Relaxed structures from a DFT study of these cases:
- tetrakis(dimethylamido)hafnium adsorbed on a full inhibitor layer of benzaldehyde (bound by benzaldehyde → C7H5O* + ½ H2; 2.5 per nm²) on bare Ru(0001)
- the reaction Hf(NMe2)4 → C8H23HfN4* + H* (by C-H scission; Hf(NMe2)4 = tetrakis(dimethylamido)hafnium) at a full inhibitor layer of benzaldehyde (bound by benzaldehyde → C7H5O* + ½ H2; 2.5 per nm²) on bare Ru(0001)
- the reaction Hf(NMe2)4 → Hf(NMe2)3* + NMe2* (Hf(NMe2)4 = tetrakis(dimethylamido)hafnium) at a full inhibitor layer of benzaldehyde (bound by benzaldehyde → C7H5O* + ½ H2; 2.5 per nm²) on bare Ru(0001)
- the reaction [C7H5O]* + Hf(NMe2)4 → NMe2* + [C7H5O]Hf(NMe2)3* (Hf(NMe2)4 = tetrakis(dimethylamido)hafnium) at a full inhibitor layer of benzaldehyde (bound by benzaldehyde → C7H5O* + ½ H2; 2.5 per nm²) on bare Ru(0001)
- tetrakis(dimethylamido)hafnium adsorbed on a full inhibitor layer of benzaldehyde (bound by benzaldehyde → C7H5O* + ½ H2; 2.5 per nm²), less one molecule per cell, on bare Ru(0001)
- the reaction [C7H5O]* + Hf(NMe2)4 → NMe2* + [C7H5O]Hf(NMe2)3* (Hf(NMe2)4 = tetrakis(dimethylamido)hafnium) at a full inhibitor layer of benzaldehyde (bound by benzaldehyde → C7H5O* + ½ H2; 2.5 per nm²), less one molecule per cell, on bare Ru(0001)
- the reaction Hf(NMe2)4 → C8H23HfN4* + H* (by C-H scission; Hf(NMe2)4 = tetrakis(dimethylamido)hafnium) at a full inhibitor layer of benzaldehyde (bound by benzaldehyde → C7H5O* + ½ H2; 2.5 per nm²), less one molecule per cell, on bare Ru(0001)
- the reaction Hf(NMe2)4 → Hf(NMe2)3* + NMe2* (Hf(NMe2)4 = tetrakis(dimethylamido)hafnium) at a full inhibitor layer of benzaldehyde (bound by benzaldehyde → C7H5O* + ½ H2; 2.5 per nm²), less one molecule per cell, on bare Ru(0001)

They can include metastable forms and reference structures, such as a clean host or a free molecule. Learned potentials proposed many of the starting structures, and made any amorphous part.

A slab (C36H44HfN4O4Ru100), relaxed in r2SCAN+rVV10 with the first 50 atoms held:
189
Lattice="13.485 0 0 -6.7425 11.6784 0 0 0 30" pbc="T T F"
Ru 0 1.557 6
Ru 2.697 1.557 6
Ru 5.394 1.557 6
Ru 8.091 1.557 6
Ru 10.788 1.557 6
Ru -1.349 3.893 6
Ru 1.348 3.893 6
Ru 4.045 3.893 6
Ru 6.742 3.893 6
Ru 9.439 3.893 6
Ru -2.697 6.229 6
Ru 0 6.229 6
Ru 2.697 6.229 6
Ru 5.394 6.229 6
Ru 8.091 6.229 6
Ru -4.046 8.564 6
Ru -1.349 8.564 6
Ru 1.348 8.564 6
Ru 4.045 8.564 6
Ru 6.742 8.564 6
Ru -5.394 10.9 6
Ru -2.697 10.9 6
Ru 0 10.9 6
Ru 2.697 10.9 6
Ru 5.394 10.9 6
Ru 1.348 0.779 8.126
Ru 4.045 0.779 8.126
Ru 6.742 0.779 8.126
Ru 9.439 0.779 8.126
Ru 12.136 0.779 8.126
Ru 0 3.114 8.126
Ru 2.697 3.114 8.126
Ru 5.394 3.114 8.126
Ru 8.091 3.114 8.126
Ru 10.788 3.114 8.126
Ru -1.349 5.45 8.126
Ru 1.348 5.45 8.126
Ru 4.045 5.45 8.126
Ru 6.742 5.45 8.126
Ru 9.439 5.45 8.126
Ru -2.697 7.786 8.126
Ru 0 7.786 8.126
Ru 2.697 7.786 8.126
Ru 5.394 7.786 8.126
Ru 8.091 7.786 8.126
Ru -4.046 10.121 8.126
Ru -1.349 10.121 8.126
Ru 1.348 10.121 8.126
Ru 4.045 10.121 8.126
Ru 6.742 10.121 8.126
Ru 0.006 1.565 10.225
Ru 2.714 1.559 10.245
Ru 8.088 1.554 10.22
Ru 10.783 1.561 10.243
Ru -1.348 3.9 10.235
Ru 4.053 3.892 10.25
Ru 6.75 3.889 10.244
Ru 9.442 3.895 10.24
Ru -2.697 6.239 10.232
Ru 0.004 6.213 10.249
Ru 2.71 6.226 10.247
Ru 5.386 6.231 10.242
Ru 8.081 6.234 10.237
Ru -1.344 8.56 10.241
Ru 1.352 8.558 10.226
Ru 4.045 8.571 10.246
Ru 6.736 8.57 10.246
Ru 0.007 10.886 10.231
Ru 5.388 10.912 10.242
Ru 5.389 1.554 10.257
Ru 1.353 3.895 10.258
Ru -4.047 8.565 10.269
Ru -5.391 10.891 10.252
Ru -2.688 10.885 10.252
Ru 2.69 10.897 10.259
Ru 1.349 0.792 12.246
Ru 4.057 0.74 12.299
Ru 6.746 0.758 12.266
Ru 12.165 0.784 12.313
Ru 5.411 3.073 12.317
Ru 8.109 3.079 12.312
Ru 10.777 3.111 12.326
Ru -1.38 5.482 12.343
Ru 4.025 5.481 12.276
Ru 9.416 5.472 12.314
Ru -2.658 7.756 12.291
Ru -0.034 7.771 12.277
Ru 2.712 7.785 12.267
Ru 5.377 7.76 12.284
Ru -4.004 10.144 12.35
Ru -1.349 10.094 12.346
Ru 6.761 10.146 12.311
Ru 9.404 0.789 12.358
Ru 0.037 3.104 12.383
Ru 2.721 3.087 12.393
Ru 1.375 5.472 12.368
Ru 6.724 5.455 12.362
Ru 8.06 7.827 12.354
Ru 1.325 10.067 12.426
Ru 4.018 10.112 12.391
C 7.081 3.667 13.963
C -1.327 4.212 13.966
C 5.423 11.247 13.957
C -2.394 10.304 14.059
O -3.19 11.372 14.101
O 5.988 3.113 14.378
O 11.215 3.431 14.385
C 0.064 4.037 14.401
C 7.469 5.024 14.379
C 8.883 5.381 14.423
O 6.419 10.534 14.377
C 4.035 11.04 14.4
C 8.505 0.33 14.522
C 9.904 0.526 14.475
C 2.049 2.558 14.53
C 0.605 2.717 14.515
C 2.901 3.697 14.527
C 2.33 5.028 14.514
C 0.924 5.211 14.477
C 6.449 6.024 14.493
C 9.222 6.76 14.476
C 6.835 7.413 14.474
C 8.213 7.783 14.517
C 3.511 9.711 14.516
C 2.067 9.541 14.556
C 1.208 10.672 14.55
H -0.737 8.266 14.693
H 7.866 1.146 14.842
H 10.34 1.458 14.814
H 9.591 4.649 14.789
H 5.454 5.748 14.825
H -3.256 7.03 14.775
H 6.121 8.18 14.764
H 2.461 1.609 14.859
H -0.025 1.905 14.856
H 3.927 3.582 14.858
H 2.95 5.85 14.86
H 0.484 6.126 14.857
H 1.675 8.599 14.929
H -5.013 8.768 14.883
H 4.137 8.91 14.891
H 0.196 10.561 14.915
C -2.348 9.534 15.319
C -1.427 8.494 15.506
H 6.019 0.53 16.207
H -3.926 10.66 16.248
H 12.294 0.781 16.311
H 9.113 2.836 16.433
C -3.221 9.846 16.374
C -1.408 7.756 16.679
H -0.695 6.948 16.8
H 4.815 10.242 16.95
H 6.474 2.032 17.02
H 8.228 4.264 16.986
H 10.006 4.255 16.982
H 0.28 10.027 17.105
C 6.271 0.971 17.186
H 11.707 2.202 17.191
C 9.114 3.642 17.185
C 11.987 1.151 17.302
C -3.205 9.102 17.544
C -2.307 8.05 17.701
N 7.398 0.32 17.814
N 10.892 0.371 17.836
H 5.362 0.892 17.804
H -0.606 1.102 17.948
C 4.502 10.648 17.923
C 0.411 10.588 18.04
H -3.902 9.342 18.34
H 3.655 10.05 18.277
N 9.116 3.108 18.529
Hf 9.127 1.09 18.596
H -2.301 7.469 18.615
H 1.244 10.129 18.585
H -0.497 10.425 18.642
H 5.336 10.483 18.625
H 8.253 4.803 19.445
H 10.022 4.783 19.438
C 9.13 4.145 19.531
N 9.126 0.518 20.545
H 9.129 3.705 20.53
H 7.036 0.399 20.698
H 11.217 0.476 20.725
C 7.928 0.232 21.306
C 10.324 0.278 21.323
H 1.165 10.866 21.656
H 3.635 10.915 21.677
H 7.853 0.872 22.198
H 10.364 0.923 22.214

A slab (C36H44HfN4O4Ru100), relaxed in r2SCAN+rVV10 with the first 50 atoms held:
189
Lattice="13.485 0 0 -6.7425 11.6784 0 0 0 30" pbc="T T F"
Ru 0 1.557 6
Ru 2.697 1.557 6
Ru 5.394 1.557 6
Ru 8.091 1.557 6
Ru 10.788 1.557 6
Ru -1.349 3.893 6
Ru 1.348 3.893 6
Ru 4.045 3.893 6
Ru 6.742 3.893 6
Ru 9.439 3.893 6
Ru -2.697 6.229 6
Ru 0 6.229 6
Ru 2.697 6.229 6
Ru 5.394 6.229 6
Ru 8.091 6.229 6
Ru -4.046 8.564 6
Ru -1.349 8.564 6
Ru 1.348 8.564 6
Ru 4.045 8.564 6
Ru 6.742 8.564 6
Ru -5.394 10.9 6
Ru -2.697 10.9 6
Ru 0 10.9 6
Ru 2.697 10.9 6
Ru 5.394 10.9 6
Ru 1.348 0.779 8.126
Ru 4.045 0.779 8.126
Ru 6.742 0.779 8.126
Ru 9.439 0.779 8.126
Ru 12.136 0.779 8.126
Ru 0 3.114 8.126
Ru 2.697 3.114 8.126
Ru 5.394 3.114 8.126
Ru 8.091 3.114 8.126
Ru 10.788 3.114 8.126
Ru -1.349 5.45 8.126
Ru 1.348 5.45 8.126
Ru 4.045 5.45 8.126
Ru 6.742 5.45 8.126
Ru 9.439 5.45 8.126
Ru -2.697 7.786 8.126
Ru 0 7.786 8.126
Ru 2.697 7.786 8.126
Ru 5.394 7.786 8.126
Ru 8.091 7.786 8.126
Ru -4.046 10.121 8.126
Ru -1.349 10.121 8.126
Ru 1.348 10.121 8.126
Ru 4.045 10.121 8.126
Ru 6.742 10.121 8.126
Ru 0.006 1.566 10.225
Ru 2.714 1.559 10.244
Ru 8.088 1.553 10.219
Ru 10.782 1.56 10.241
Ru -1.347 3.899 10.234
Ru 6.75 3.888 10.246
Ru 9.441 3.897 10.24
Ru -2.699 6.238 10.233
Ru 0.005 6.214 10.249
Ru 2.712 6.225 10.247
Ru 5.387 6.229 10.243
Ru 8.083 6.233 10.237
Ru -1.342 8.559 10.243
Ru 1.351 8.558 10.227
Ru 4.045 8.572 10.246
Ru 6.737 8.569 10.244
Ru -5.39 10.891 10.249
Ru 0.007 10.885 10.231
Ru 5.387 10.913 10.24
Ru 5.389 1.555 10.258
Ru 1.353 3.894 10.258
Ru 4.053 3.891 10.251
Ru -4.045 8.565 10.265
Ru -2.688 10.884 10.253
Ru 2.691 10.896 10.26
Ru 1.348 0.793 12.244
Ru 4.055 0.74 12.298
Ru 6.747 0.759 12.265
Ru 12.164 0.784 12.312
Ru 5.412 3.072 12.32
Ru 8.111 3.08 12.314
Ru 10.776 3.11 12.319
Ru -1.38 5.485 12.341
Ru 4.026 5.481 12.277
Ru 9.418 5.472 12.318
Ru -2.658 7.755 12.293
Ru -0.035 7.771 12.279
Ru 2.711 7.785 12.267
Ru 5.379 7.761 12.285
Ru 8.06 7.826 12.35
Ru -1.35 10.096 12.349
Ru 6.762 10.146 12.303
Ru 9.402 0.786 12.36
Ru 0.036 3.104 12.382
Ru 2.721 3.086 12.394
Ru 1.377 5.471 12.367
Ru 6.727 5.454 12.366
Ru -4.004 10.141 12.351
Ru 1.326 10.065 12.425
Ru 4.021 10.112 12.391
C 7.091 3.672 13.969
C -1.329 4.214 13.955
C 5.426 11.247 13.955
C -2.402 10.305 14.059
O -3.211 11.366 14.093
O 5.997 3.117 14.378
O 11.213 3.425 14.363
C 0.057 4.04 14.402
C 7.48 5.028 14.389
C 8.892 5.393 14.441
O 6.425 10.527 14.358
C 4.043 11.037 14.406
C 8.508 0.325 14.508
C 9.91 0.523 14.473
C 2.029 2.55 14.536
C 0.588 2.718 14.518
C 2.889 3.682 14.532
C 2.326 5.017 14.519
C 0.922 5.209 14.478
C 6.455 6.024 14.495
C 9.223 6.773 14.495
C 6.835 7.414 14.467
C 8.211 7.792 14.516
C 2.074 9.536 14.55
C 3.518 9.708 14.519
C 1.21 10.666 14.547
H 6.114 8.178 14.748
H -0.689 8.327 14.727
H 7.871 1.143 14.832
H 10.342 1.452 14.827
H -0.053 1.911 14.85
H 9.601 4.664 14.815
H 5.461 5.746 14.826
H -3.256 7.05 14.797
H 2.435 1.597 14.86
H 3.914 3.562 14.862
H 2.954 5.835 14.861
H 0.485 6.128 14.854
H 1.683 8.594 14.922
H -5.022 8.783 14.873
H 4.143 8.907 14.895
H 0.203 10.555 14.924
C -2.337 9.557 15.331
C -1.378 8.556 15.54
H 9.161 2.938 16.099
H -3.957 10.643 16.237
H 0.552 0.156 16.301
C -3.221 9.86 16.38
H 6.209 9.677 16.646
H -1.983 3.864 16.664
C -1.322 7.855 16.734
H -0.577 7.08 16.875
H 2.776 11.04 16.894
C 9.097 2.704 17.174
C 0.309 0.417 17.342
H 8.422 1.851 17.289
H 0.185 1.504 17.392
C -3.17 9.151 17.57
H 2.338 9.504 17.649
H 1.173 10.845 17.614
N 10.392 2.413 17.746
H 8.624 3.572 17.661
C 11.277 3.562 17.695
C 6.001 9.976 17.684
C 2.239 10.598 17.746
C -2.227 8.144 17.753
N 5.86 11.413 17.799
H 1.186 0.158 17.959
H 5.088 9.471 18.013
H -1.258 3.341 18.197
H 10.833 4.43 18.209
H 6.832 9.599 18.304
H -3.875 9.385 18.361
Hf 11.036 0.713 18.684
H -2.193 7.59 18.683
N 2.774 11.09 18.996
C 2.115 10.528 20.149
H 2.21 9.432 20.174
H 1.04 10.758 20.153
N 11.753 1.321 20.485
H 10.355 2.88 20.647
H 6.569 11.603 20.613
H 2.553 10.927 21.065
C 12.888 0.754 21.183
C 11.193 2.449 21.201
H 0.198 1.5 21.338
H -1.546 3.245 21.354
H 12.605 0.375 22.176
H 10.824 2.156 22.195

A slab (C36H44HfN4O4Ru100), relaxed in r2SCAN+rVV10 with the first 50 atoms held:
189
Lattice="13.485 0 0 -6.7425 11.6784 0 0 0 30" pbc="T T F"
Ru 0 1.557 6
Ru 2.697 1.557 6
Ru 5.394 1.557 6
Ru 8.091 1.557 6
Ru 10.788 1.557 6
Ru -1.349 3.893 6
Ru 1.348 3.893 6
Ru 4.045 3.893 6
Ru 6.742 3.893 6
Ru 9.439 3.893 6
Ru -2.697 6.229 6
Ru 0 6.229 6
Ru 2.697 6.229 6
Ru 5.394 6.229 6
Ru 8.091 6.229 6
Ru -4.046 8.564 6
Ru -1.349 8.564 6
Ru 1.348 8.564 6
Ru 4.045 8.564 6
Ru 6.742 8.564 6
Ru -5.394 10.9 6
Ru -2.697 10.9 6
Ru 0 10.9 6
Ru 2.697 10.9 6
Ru 5.394 10.9 6
Ru 1.348 0.779 8.126
Ru 4.045 0.779 8.126
Ru 6.742 0.779 8.126
Ru 9.439 0.779 8.126
Ru 12.136 0.779 8.126
Ru 0 3.114 8.126
Ru 2.697 3.114 8.126
Ru 5.394 3.114 8.126
Ru 8.091 3.114 8.126
Ru 10.788 3.114 8.126
Ru -1.349 5.45 8.126
Ru 1.348 5.45 8.126
Ru 4.045 5.45 8.126
Ru 6.742 5.45 8.126
Ru 9.439 5.45 8.126
Ru -2.697 7.786 8.126
Ru 0 7.786 8.126
Ru 2.697 7.786 8.126
Ru 5.394 7.786 8.126
Ru 8.091 7.786 8.126
Ru -4.046 10.121 8.126
Ru -1.349 10.121 8.126
Ru 1.348 10.121 8.126
Ru 4.045 10.121 8.126
Ru 6.742 10.121 8.126
Ru 0.008 1.568 10.219
Ru 2.702 1.551 10.232
Ru 8.087 1.553 10.232
Ru 10.778 1.561 10.239
Ru -1.35 3.897 10.237
Ru 4.048 3.893 10.236
Ru 6.749 3.892 10.243
Ru -2.699 6.237 10.241
Ru 2.711 6.226 10.242
Ru 8.08 6.233 10.216
Ru -4.046 8.56 10.246
Ru 1.344 8.559 10.229
Ru 4.043 8.571 10.24
Ru 6.733 8.569 10.248
Ru -2.673 10.881 10.244
Ru 0.008 10.888 10.237
Ru 5.387 10.908 10.24
Ru 5.399 1.551 10.262
Ru 1.351 3.896 10.254
Ru 9.434 3.891 10.251
Ru 0.003 6.214 10.253
Ru 5.388 6.229 10.251
Ru -1.347 8.565 10.253
Ru -5.4 10.892 10.251
Ru 2.691 10.899 10.26
Ru 1.369 0.789 12.25
Ru 4.077 0.774 12.281
Ru 6.726 0.769 12.302
Ru 12.177 0.79 12.301
Ru 5.391 3.104 12.302
Ru 10.79 3.106 12.326
Ru -1.366 5.479 12.347
Ru 4.036 5.469 12.278
Ru 6.696 5.458 12.321
Ru 9.433 5.469 12.289
Ru -2.668 7.76 12.315
Ru -0.037 7.764 12.285
Ru 2.707 7.788 12.266
Ru 5.367 7.766 12.284
Ru 8.065 7.823 12.345
Ru 6.761 10.142 12.307
Ru -4.032 10.165 12.275
Ru 9.414 0.781 12.354
Ru 0.039 3.104 12.384
Ru 2.726 3.078 12.393
Ru 8.08 3.07 12.397
Ru 1.378 5.47 12.363
Ru -1.392 10.077 12.427
Ru 1.332 10.062 12.409
Ru 4.031 10.107 12.388
H 5.358 1.561 13.363
C -1.28 4.186 13.959
C 5.491 11.282 13.957
C -2.351 9.825 14.205
C 7.635 3.506 14.257
O -3.547 10.33 14.294
O 11.258 3.402 14.372
C 0.105 4.01 14.404
C 7.827 4.969 14.357
C 9.162 5.514 14.401
C 9.304 6.94 14.409
C 6.866 7.244 14.44
O 6.49 10.574 14.374
C 4.109 11.042 14.395
C 8.55 0.237 14.509
C 9.939 0.497 14.466
C 2.074 2.515 14.511
C 0.632 2.685 14.512
C 2.94 3.65 14.509
C 2.381 4.987 14.503
C 0.974 5.177 14.474
C 6.679 5.814 14.472
C 8.172 7.813 14.503
C 2.203 9.469 14.541
C 3.633 9.697 14.518
C 1.3 10.565 14.55
H -3.208 7.332 14.698
H 6.035 7.888 14.721
H -0.22 8.191 14.658
H 7.889 1.033 14.825
H 10.33 1.448 14.808
H 2.471 1.559 14.84
H 3.964 3.522 14.845
H 9.947 4.89 14.807
H 5.743 5.408 14.84
H 3.012 5.805 14.841
H 8.301 8.833 14.841
H -0.002 1.875 14.854
H 0.539 6.088 14.863
H 1.854 8.503 14.892
H 4.291 8.919 14.884
H 0.301 10.419 14.935
H 5.749 0.84 15.317
O 7.079 2.904 15.263
C -1.908 9.205 15.484
C -0.782 8.383 15.574
H 4.048 0.32 15.865
C 4.907 0.981 15.986
H 4.51 4.882 16.533
H -3.566 10.008 16.59
C -2.664 9.412 16.652
H 10.614 4.201 16.811
H 0.474 7.169 16.821
C -0.403 7.806 16.775
N 4.945 1.903 16.862
H 9.39 6.264 17.043
H 7.145 0.161 17.072
Hf 6.942 3.225 17.314
H 9.914 2.687 17.395
H 4.946 6.373 17.389
H 3.302 3.005 17.533
C 4.688 5.309 17.524
H 3.063 1.241 17.581
C 9.963 3.764 17.581
N 8.638 4.356 17.57
C 3.786 2.048 17.733
H 7.747 6.254 17.709
C 8.731 5.785 17.782
C -1.152 8.035 17.926
C -2.286 8.838 17.856
H 1.869 11.576 18.014
C 7.584 0.289 18.063
H 3.726 5.276 18.062
N 5.72 4.581 18.222
N 7.566 1.677 18.48
H 10.461 3.916 18.553
H -2.888 9.004 18.742
H 4.123 2.059 18.77
H 9.152 6.019 18.775
H 0.277 11.324 18.756
H -0.861 7.58 18.865
C 5.879 5.054 19.579
H 6.113 6.129 19.611
H 9.213 1.423 19.777
C 8.194 1.838 19.775
H 8.269 2.894 20.038
H 6.693 4.526 20.08
H 4.964 4.901 20.171
H 7.631 1.324 20.568

A slab (C36H44HfN4O4Ru100), relaxed in r2SCAN+rVV10 with the first 50 atoms held:
189
Lattice="13.485 0 0 -6.7425 11.6784 0 0 0 30" pbc="T T F"
Ru 0 1.557 6
Ru 2.697 1.557 6
Ru 5.394 1.557 6
Ru 8.091 1.557 6
Ru 10.788 1.557 6
Ru -1.349 3.893 6
Ru 1.348 3.893 6
Ru 4.045 3.893 6
Ru 6.742 3.893 6
Ru 9.439 3.893 6
Ru -2.697 6.229 6
Ru 0 6.229 6
Ru 2.697 6.229 6
Ru 5.394 6.229 6
Ru 8.091 6.229 6
Ru -4.046 8.564 6
Ru -1.349 8.564 6
Ru 1.348 8.564 6
Ru 4.045 8.564 6
Ru 6.742 8.564 6
Ru -5.394 10.9 6
Ru -2.697 10.9 6
Ru 0 10.9 6
Ru 2.697 10.9 6
Ru 5.394 10.9 6
Ru 1.348 0.779 8.126
Ru 4.045 0.779 8.126
Ru 6.742 0.779 8.126
Ru 9.439 0.779 8.126
Ru 12.136 0.779 8.126
Ru 0 3.114 8.126
Ru 2.697 3.114 8.126
Ru 5.394 3.114 8.126
Ru 8.091 3.114 8.126
Ru 10.788 3.114 8.126
Ru -1.349 5.45 8.126
Ru 1.348 5.45 8.126
Ru 4.045 5.45 8.126
Ru 6.742 5.45 8.126
Ru 9.439 5.45 8.126
Ru -2.697 7.786 8.126
Ru 0 7.786 8.126
Ru 2.697 7.786 8.126
Ru 5.394 7.786 8.126
Ru 8.091 7.786 8.126
Ru -4.046 10.121 8.126
Ru -1.349 10.121 8.126
Ru 1.348 10.121 8.126
Ru 4.045 10.121 8.126
Ru 6.742 10.121 8.126
Ru 0.006 1.565 10.223
Ru 2.712 1.558 10.243
Ru 8.085 1.562 10.238
Ru 10.775 1.56 10.241
Ru -1.35 3.896 10.236
Ru 4.045 3.893 10.234
Ru 6.747 3.895 10.236
Ru -2.702 6.231 10.244
Ru 2.708 6.226 10.242
Ru 5.384 6.235 10.248
Ru 8.081 6.233 10.217
Ru -1.345 8.56 10.245
Ru 1.349 8.552 10.225
Ru 4.043 8.569 10.237
Ru 6.737 8.573 10.25
Ru -2.689 10.88 10.246
Ru 0.007 10.891 10.232
Ru 2.693 10.898 10.247
Ru 5.392 10.907 10.245
Ru 5.397 1.559 10.256
Ru 1.349 3.897 10.257
Ru 9.43 3.895 10.25
Ru 0.001 6.211 10.251
Ru -4.044 8.565 10.257
Ru -5.393 10.885 10.253
Ru 1.351 0.791 12.239
Ru 4.05 0.739 12.329
Ru 6.738 0.778 12.305
Ru 9.417 0.766 12.336
Ru 12.159 0.785 12.308
Ru 5.397 3.104 12.296
Ru 10.794 3.101 12.319
Ru 6.683 5.449 12.292
Ru -1.371 5.479 12.349
Ru 4.031 5.465 12.273
Ru 9.438 5.47 12.299
Ru -2.663 7.761 12.298
Ru -0.048 7.764 12.277
Ru 2.708 7.789 12.271
Ru 5.37 7.767 12.285
Ru 8.077 7.821 12.337
Ru 6.763 10.141 12.319
Ru 0.038 3.1 12.384
Ru 2.72 3.092 12.394
Ru 8.078 3.066 12.441
Ru 1.379 5.471 12.371
Ru 1.324 10.048 12.381
Ru -4.012 10.149 12.352
Ru -1.354 10.096 12.364
Ru 4.041 10.106 12.388
H 5.389 1.578 13.347
C -1.282 4.174 13.954
C 5.43 11.278 13.97
C -2.417 10.269 14.073
O -3.27 11.306 14.098
C 7.891 3.385 14.329
C 7.923 4.862 14.342
O 11.259 3.384 14.364
C 0.103 4.016 14.408
C 9.201 5.521 14.428
C 6.701 5.612 14.43
C 9.232 6.951 14.437
C 6.781 7.053 14.391
O 6.436 10.574 14.383
C 4.051 11.002 14.403
C 8.445 0.054 14.466
C 9.819 0.411 14.453
C 2.101 2.556 14.516
C 0.656 2.702 14.511
C 2.944 3.706 14.513
C 2.363 5.035 14.509
C 0.953 5.199 14.482
C 8.037 7.731 14.495
C 2.229 9.318 14.514
C 3.64 9.632 14.514
C 1.269 10.364 14.526
H 7.721 0.81 14.741
H -3.319 7.42 14.729
H 5.889 7.615 14.669
H 10.14 1.379 14.826
H 2.517 1.606 14.834
H 0.037 1.877 14.842
H 10.034 4.956 14.82
H 5.808 5.137 14.822
H -0.704 8.297 14.799
H 1.917 8.326 14.834
H 3.97 3.602 14.853
H 2.982 5.859 14.856
H 0.503 6.107 14.87
H 8.062 8.749 14.865
H 4.343 8.89 14.87
H 0.27 10.172 14.889
H 5.609 1.519 15.392
O 7.709 2.761 15.44
C -2.37 9.53 15.352
C -1.404 8.542 15.597
H -4.069 10.552 16.181
C 5.175 1.424 16.385
C -3.303 9.807 16.367
H 4.189 0.961 16.473
H 11.857 2.35 16.587
H -2.192 4.687 16.665
C -1.373 7.85 16.797
H -0.625 7.082 16.959
H 0.707 11.332 16.982
H 5.978 4.606 17.198
N 5.818 1.843 17.396
Hf 8.14 2.628 17.447
H 10.868 1.166 17.46
C 11.233 2.195 17.478
N 10.126 3.135 17.506
C 10.635 4.492 17.525
H 9.822 5.221 17.493
C -3.277 9.106 17.564
C -2.314 8.126 17.787
H 2.096 10.568 17.755
H 6.76 6.044 17.871
C 1.24 11.238 17.93
C 6.421 5.023 18.108
H -4.023 9.314 18.323
N 8.405 0.852 18.421
H 11.881 2.315 18.362
H -2.254 4.683 18.433
H 4.21 1.24 18.644
N 7.509 4.192 18.581
H 0.566 10.727 18.637
C 5.202 1.697 18.707
H -2.299 7.575 18.72
H 5.615 5.112 18.855
H 5.134 2.68 19.175
H 5.857 1.086 19.33
H 9.967 0.073 19.616
C 9.092 0.738 19.688
H 8.445 5.752 19.653
C 8.098 4.716 19.791
H 9.449 1.714 20.024
H 8.96 4.116 20.088
H 8.437 0.326 20.472
H 7.381 4.723 20.625
